Relaxed structures: CsRbBrI

A uniaxial stress strained CsRbBrI along [100]. Positive strain is tensile. Indices refer to the conventional cell of the ordered crystal (P4/mmm). The atoms and the rest of the lattice relaxed, so that the only stress is the imposed one.

CsRbBrI (P4/mmm), relaxed in r2SCAN+D4 (VASP):
{"group": "P4/mmm", "cell": {"a": 5.26, "c": 7.294}, "sites": [["Br", "1c", 0.5, 0.5, 0], ["Cs", "1d", 0.5, 0.5, 0.5], ["I", "1b", 0, 0, 0.5], ["Rb", "1a", 0, 0, 0]]}

CsRbBrI (P4/mmm), relaxed in optB88-vdW (CP2K):
{"group": "P4/mmm", "cell": {"a": 5.25, "c": 7.276}, "sites": [["Br", "1c", 0.5, 0.5, 0], ["Cs", "1d", 0.5, 0.5, 0.5], ["I", "1b", 0, 0, 0.5], ["Rb", "1a", 0, 0, 0]]}

CsRbBrI (P4/mmm), -1% uniaxial strain along [100], relaxed in PBEsol (Quantum ESPRESSO):
{"group": "Pmmm", "cell": {"a": 5.141, "b": 5.229, "c": 7.203}, "sites": [["Br", "1f", 0.5, 0.5, 0], ["Cs", "1h", 0.5, 0.5, 0.5], ["I", "1c", 0, 0, 0.5], ["Rb", "1a", 0, 0, 0]]}

CsRbBrI (P4/mmm), -1% uniaxial strain along [100], relaxed in optB88-vdW (CP2K):
{"group": "Pmmm", "cell": {"a": 5.197, "b": 5.294, "c": 7.277}, "sites": [["Br", "1f", 0.5, 0.5, 0], ["Cs", "1h", 0.5, 0.5, 0.5], ["I", "1c", 0, 0, 0.5], ["Rb", "1a", 0, 0, 0]]}

CsRbBrI (P4/mmm), -2% uniaxial strain along [100], relaxed in PBEsol (Quantum ESPRESSO):
{"group": "Pmmm", "cell": {"a": 5.089, "b": 5.266, "c": 7.205}, "sites": [["Br", "1f", 0.5, 0.5, 0], ["Cs", "1h", 0.5, 0.5, 0.5], ["I", "1c", 0, 0, 0.5], ["Rb", "1a", 0, 0, 0]]}

CsRbBrI (P4/mmm), -2% uniaxial strain along [100], relaxed in optB88-vdW (CP2K):
{"group": "Pmmm", "cell": {"a": 5.144, "b": 5.316, "c": 7.279}, "sites": [["Br", "1f", 0.5, 0.5, 0], ["Cs", "1h", 0.5, 0.5, 0.5], ["I", "1c", 0, 0, 0.5], ["Rb", "1a", 0, 0, 0]]}

CsRbBrI (P4/mmm), -3% uniaxial strain along [100], relaxed in PBEsol (Quantum ESPRESSO):
{"group": "Pmmm", "cell": {"a": 5.037, "b": 5.303, "c": 7.206}, "sites": [["Br", "1f", 0.5, 0.5, 0], ["Cs", "1h", 0.5, 0.5, 0.5], ["I", "1c", 0, 0, 0.5], ["Rb", "1a", 0, 0, 0]]}

CsRbBrI (P4/mmm), -3% uniaxial strain along [100], relaxed in r2SCAN+D4 (VASP):
{"group": "Pmmm", "cell": {"a": 5.102, "b": 5.374, "c": 7.297}, "sites": [["Br", "1f", 0.5, 0.5, 0], ["Cs", "1h", 0.5, 0.5, 0.5], ["I", "1c", 0, 0, 0.5], ["Rb", "1a", 0, 0, 0]]}

CsRbBrI (P4/mmm), -3% uniaxial strain along [100], relaxed in optB88-vdW (CP2K):
{"group": "Pmmm", "cell": {"a": 5.092, "b": 5.356, "c": 7.279}, "sites": [["Br", "1f", 0.5, 0.5, 0], ["Cs", "1h", 0.5, 0.5, 0.5], ["I", "1c", 0, 0, 0.5], ["Rb", "1a", 0, 0, 0]]}

CsRbBrI (P4/mmm), -3% uniaxial strain along [100], other dimensions held, relaxed in PBEsol (Quantum ESPRESSO):
{"group": "Pmmm", "cell": {"a": 5.037, "b": 5.193, "c": 7.201}, "sites": [["Br", "1f", 0.5, 0.5, 0], ["Cs", "1h", 0.5, 0.5, 0.5], ["I", "1c", 0, 0, 0.5], ["Rb", "1a", 0, 0, 0]]}

CsRbBrI (P4/mmm), -3% uniaxial strain along [100], other dimensions held, relaxed in optB88-vdW (CP2K):
{"group": "Pmmm", "cell": {"a": 5.092, "b": 5.249, "c": 7.276}, "sites": [["Br", "1f", 0.5, 0.5, 0], ["Cs", "1h", 0.5, 0.5, 0.5], ["I", "1c", 0, 0, 0.5], ["Rb", "1a", 0, 0, 0]]}
